Relaxed surfaces of Mg5Ta3N8 (R-3m)

Miller indices refer to the conventional cell with roughly a = 6.2 Å, c = 15.3 Å. A slab's termination, or an adsorbate's site, needn't be the most stable one. Unless it was free, the lattice is the bulk crystal's, which may come from another functional.

A (01-12) slab (10 Mg, 16 N and 6 Ta atoms), relaxed in RPBE with the first 16 atoms held:
32
Lattice="6.2285 0 0 0 6.2661 0 0 0 21.6346" pbc="T T F"
Mg 1.557 1.585 9.732
Mg 4.671 1.585 9.732
N 3.114 3.256 9.731
Ta 1.557 4.718 9.732
Ta 4.671 4.718 9.732
N 0 6.181 9.733
N 3.114 6.235 9.697
N 0 3.202 9.767
Mg 0 0.037 11.941
Mg 3.114 0.037 11.941
Ta 0 3.17 11.941
Mg 3.114 3.17 11.941
N 1.504 4.685 11.867
N 4.724 4.685 11.867
N 1.504 1.656 12.014
N 4.724 1.656 12.014
Mg 0 0.006 7.522
N 1.63 1.491 7.469
N 4.599 1.491 7.469
Mg 0 3.065 7.522
Mg 3.114 3.165 7.521
Ta 3.114 0.177 7.631
N 1.617 4.761 7.656
N 4.611 4.761 7.656
Ta 1.571 1.615 14.011
Ta 4.657 1.615 14.011
Mg 1.572 4.767 14.116
Mg 4.657 4.767 14.116
N 3.114 0.164 14.194
N 0 3.083 14.171
N 3.114 3.054 14.246
N 0 0.189 14.256

A (01-12) slab (10 Mg, 16 N and 6 Ta atoms), relaxed in RPBE with the first 16 atoms held:
32
Lattice="6.2285 0 0 0 6.2661 0 0 0 21.6346" pbc="T T F"
N 1.63 1.491 6.219
N 4.599 1.491 6.219
Mg 0 0.006 6.272
Mg 0 3.065 6.272
Mg 3.114 3.165 6.271
Ta 3.114 0.177 6.381
N 1.617 4.761 6.406
N 4.611 4.761 6.406
N 3.114 6.235 8.447
Mg 1.557 1.585 8.482
Mg 4.671 1.585 8.482
N 0 3.202 8.517
N 3.114 3.256 8.481
Ta 1.557 4.718 8.482
Ta 4.671 4.718 8.482
N 0 6.181 8.483
Mg 0 0.051 10.682
Mg 3.114 3.203 10.683
Ta 0 3.312 10.72
N 1.51 4.714 10.705
N 4.719 4.714 10.705
Mg 3.114 6.26 10.712
N 1.524 1.638 10.809
N 4.704 1.638 10.809
Ta 1.573 1.62 12.771
Ta 4.656 1.62 12.771
N 0 3.112 12.92
Mg 1.578 4.786 12.94
Mg 4.651 4.786 12.94
N 3.114 0.177 12.99
N 3.114 3.066 13.035
N 0 0.213 13.057

A (01-12) slab with H added as an adsorbate (1 H, 10 Mg, 16 N and 6 Ta atoms), relaxed in RPBE with the first 16 atoms held:
33
Lattice="6.2285 0 0 0 6.2661 0 0 0 21.6346" pbc="T T F"
N 0 0.189 6.128
N 3.114 3.054 6.139
N 3.114 0.164 6.19
N 0 3.083 6.214
Mg 1.572 4.767 6.268
Mg 4.657 4.767 6.268
Ta 1.571 1.615 6.373
Ta 4.657 1.615 6.373
Mg 0 0.037 8.444
Mg 3.114 0.037 8.444
N 1.504 1.656 8.37
N 4.724 1.656 8.37
Ta 0 3.17 8.444
Mg 3.114 3.17 8.444
N 1.504 4.685 8.517
N 4.724 4.685 8.517
N 6.227 3.146 10.558
N 3.113 3.241 10.648
Mg 1.558 1.565 10.736
Mg 4.666 1.569 10.736
N 3.115 6.192 10.698
N 6.228 6.175 10.66
Ta 1.584 4.717 10.79
Ta 4.658 4.725 10.791
N 1.548 4.672 12.758
N 4.684 4.671 12.759
Mg 0 3.044 12.931
Mg 0 6.238 12.947
Ta 3.113 0.236 13.049
N 1.626 1.486 12.985
N 4.601 1.486 12.985
Mg 3.116 3.178 12.956
H 3.113 6.02 14.797

A (01-12) slab with H added as an adsorbate (1 H, 10 Mg, 16 N and 6 Ta atoms), relaxed in RPBE with the first 16 atoms held:
33
Lattice="6.2285 0 0 0 6.2661 0 0 0 21.6346" pbc="T T F"
N 0 0.189 6.128
N 3.114 3.054 6.139
N 3.114 0.164 6.19
N 0 3.083 6.214
Mg 1.572 4.767 6.268
Mg 4.657 4.767 6.268
Ta 1.571 1.615 6.373
Ta 4.657 1.615 6.373
Mg 0 0.037 8.444
Mg 3.114 0.037 8.444
N 1.504 1.656 8.37
N 4.724 1.656 8.37
Ta 0 3.17 8.444
Mg 3.114 3.17 8.444
N 1.504 4.685 8.517
N 4.724 4.685 8.517
Mg 4.672 1.558 10.629
N 3.098 3.177 10.648
Ta 1.51 4.613 10.607
N 6.209 6.15 10.649
Mg 1.53 1.545 10.689
N 6.188 3.118 10.669
Ta 4.68 4.653 10.706
N 3.113 6.232 10.719
Ta 2.928 6.181 12.731
N 4.576 4.752 12.786
N 1.648 1.433 12.949
Mg 0.062 3.062 12.899
Mg 3.104 3.063 12.873
N 1.587 4.693 12.873
Mg 6.19 6.241 12.874
N 4.654 1.506 13.171
H 4.644 1.517 14.206

A (01-12) slab with OH added as an adsorbate (1 H, 10 Mg, 16 N, 1 O and 6 Ta atoms), relaxed in RPBE with the first 16 atoms held:
34
Lattice="6.2285 0 0 0 6.2661 0 0 0 21.6346" pbc="T T F"
N 0 0.189 6.128
N 3.114 3.054 6.139
N 3.114 0.164 6.19
N 0 3.083 6.214
Mg 1.572 4.767 6.268
Mg 4.657 4.767 6.268
Ta 1.571 1.615 6.373
Ta 4.657 1.615 6.373
Mg 0 0.037 8.444
Mg 3.114 0.037 8.444
N 1.504 1.656 8.37
N 4.724 1.656 8.37
Ta 0 3.17 8.444
Mg 3.114 3.17 8.444
N 1.504 4.685 8.517
N 4.724 4.685 8.517
N 3.113 3.242 10.643
N 6.228 3.151 10.556
Mg 1.566 1.56 10.74
Mg 4.651 1.556 10.742
N 3.115 6.196 10.691
N 6.227 6.171 10.655
Ta 1.588 4.726 10.777
Ta 4.656 4.723 10.786
N 1.577 4.694 12.757
N 4.683 4.66 12.755
N 1.614 1.483 12.942
Mg 0.003 3.028 12.906
Mg 3.113 3.147 12.915
Mg 6.223 6.242 12.905
N 4.585 1.457 12.971
Ta 3.089 0.195 13.141
O 3.045 6.057 15.069
H 3.708 0.16 15.669

A (01-12) slab with OH added as an adsorbate (1 H, 10 Mg, 16 N, 1 O and 6 Ta atoms), relaxed in RPBE with the first 16 atoms held:
34
Lattice="6.2285 0 0 0 6.2661 0 0 0 21.6346" pbc="T T F"
N 1.63 1.491 6.219
N 4.599 1.491 6.219
Mg 0 0.006 6.272
Mg 0 3.065 6.272
Mg 3.114 3.165 6.271
Ta 3.114 0.177 6.381
N 1.617 4.761 6.406
N 4.611 4.761 6.406
N 3.114 6.235 8.447
Mg 1.557 1.585 8.482
Mg 4.671 1.585 8.482
N 0 3.202 8.517
N 3.114 3.256 8.481
Ta 1.557 4.718 8.482
Ta 4.671 4.718 8.482
N 0 6.181 8.483
N 4.74 4.682 10.635
Mg 0.001 0.035 10.689
Mg 3.058 0.04 10.712
Ta 0.113 3.191 10.732
Mg 3.121 3.188 10.683
N 1.522 4.7 10.688
N 4.674 1.633 10.8
N 1.478 1.668 10.804
Ta 4.529 1.645 12.748
N 3.123 0.166 12.931
N 0.031 3.089 12.852
Mg 1.658 4.72 12.909
Mg 4.695 4.779 12.862
N 6.227 0.149 13.032
N 3.209 3.104 13.014
Ta 1.421 1.516 13.127
O 1.493 1.661 15.088
H 2.156 2.205 15.535

A (01-12) slab (10 Mg, 16 N and 6 Ta atoms), relaxed in RPBE with the first 16 atoms held:
32
Lattice="6.2285 0 0 0 6.2661 0 0 0 21.6346" pbc="T T F"
N 0 0.189 6.128
N 3.114 3.054 6.139
N 3.114 0.164 6.19
N 0 3.083 6.214
Mg 1.572 4.767 6.268
Mg 4.657 4.767 6.268
Ta 1.571 1.615 6.373
Ta 4.657 1.615 6.373
Mg 0 0.037 8.444
Mg 3.114 0.037 8.444
N 1.504 1.656 8.37
N 4.724 1.656 8.37
Ta 0 3.17 8.444
Mg 3.114 3.17 8.444
N 1.504 4.685 8.517
N 4.724 4.685 8.517
N 0 3.155 10.614
N 3.114 3.216 10.631
N 0 6.157 10.63
Mg 1.54 1.565 10.689
Mg 4.688 1.566 10.689
Ta 1.547 4.663 10.731
Ta 4.684 4.666 10.731
N 3.114 6.242 10.732
Ta 3.114 0.169 12.775
N 1.609 4.715 12.77
N 4.62 4.715 12.77
Mg 0 3.018 12.917
Mg 3.115 3.13 12.895
Mg 0 6.246 12.886
N 1.623 1.465 12.956
N 4.606 1.465 12.957
